Relaxed surfaces of KC5 (Pmmm)

Miller indices refer to the conventional cell with roughly a = 12.4 Å, b = 4.3 Å, c = 5.3 Å. A slab's termination, or an adsorbate's site, needn't be the most stable one. Unless it was free, the lattice is the bulk crystal's, which may come from another functional.

A (001) slab (40 C and 8 K atoms), relaxed in r2SCAN with the first 4 atoms held:
48
Lattice="4.315 0 0 0 12.4539 0 0 0 26.3041" pbc="T T F"
K 0 0 13.152
K 2.157 3.299 13.152
K 0 6.227 13.152
K 2.157 9.155 13.152
K 2.157 4.031 7.793
K 2.157 8.423 7.793
C 1.436 0 10.439
C 2.879 0 10.439
C 0.72 1.241 10.444
C 3.595 1.241 10.444
C 1.438 2.486 10.442
C 2.877 2.486 10.442
C 0.717 6.227 10.448
C 3.598 6.227 10.448
C 1.438 9.968 10.442
C 2.877 9.968 10.442
C 0.72 11.212 10.444
C 3.595 11.212 10.444
C 0.719 3.733 10.483
C 3.596 3.733 10.483
C 1.436 4.983 10.521
C 2.879 4.983 10.521
C 1.436 7.471 10.521
C 2.879 7.471 10.521
C 0.719 8.721 10.483
C 3.596 8.721 10.483
C 1.439 0 15.841
C 2.876 0 15.841
C 0.72 1.249 15.832
C 3.595 1.249 15.832
C 0.72 3.734 15.843
C 3.595 3.734 15.843
C 1.438 4.98 15.838
C 2.877 4.98 15.838
C 1.438 7.474 15.838
C 2.877 7.474 15.838
C 0.72 8.72 15.843
C 3.595 8.72 15.843
C 0.72 11.205 15.832
C 3.595 11.205 15.832
C 1.439 2.493 15.867
C 2.876 2.493 15.867
C 0.718 6.227 15.865
C 3.597 6.227 15.865
C 1.439 9.961 15.867
C 2.876 9.961 15.867
K 0 0 18.529
K 0 6.227 18.709

A (001) slab (40 C and 8 K atoms), relaxed in r2SCAN with the first 24 atoms held:
48
Lattice="4.315 0 0 0 12.4539 0 0 0 23.618" pbc="T T F"
C 1.436 0 10.466
C 2.879 0 10.466
C 0.721 1.244 10.466
C 3.593 1.244 10.466
C 1.437 2.489 10.466
C 2.877 2.489 10.466
C 0.721 3.733 10.466
C 3.594 3.733 10.466
C 1.435 4.982 10.466
C 2.88 4.982 10.466
C 0.718 6.227 10.466
C 3.596 6.227 10.466
C 1.435 7.472 10.466
C 2.88 7.472 10.466
C 0.721 8.721 10.466
C 3.594 8.721 10.466
C 1.437 9.965 10.466
C 2.877 9.965 10.466
C 0.721 11.21 10.466
C 3.593 11.21 10.466
K 0 0 13.152
K 2.157 3.299 13.152
K 0 6.227 13.152
K 2.157 9.155 13.152
K 0 6.227 7.594
K 0 0 7.74
K 2.157 3.165 7.68
K 2.157 9.289 7.68
C 1.438 0 15.866
C 2.877 0 15.866
C 0.721 1.246 15.865
C 3.594 1.246 15.865
C 1.438 2.49 15.884
C 2.877 2.49 15.884
C 0.719 3.735 15.868
C 3.596 3.735 15.868
C 1.437 4.983 15.867
C 2.878 4.983 15.867
C 0.718 6.227 15.911
C 3.597 6.227 15.911
C 1.437 7.471 15.867
C 2.878 7.471 15.867
C 0.719 8.719 15.868
C 3.596 8.719 15.868
C 1.438 9.964 15.884
C 2.877 9.964 15.884
C 0.721 11.208 15.865
C 3.594 11.208 15.865
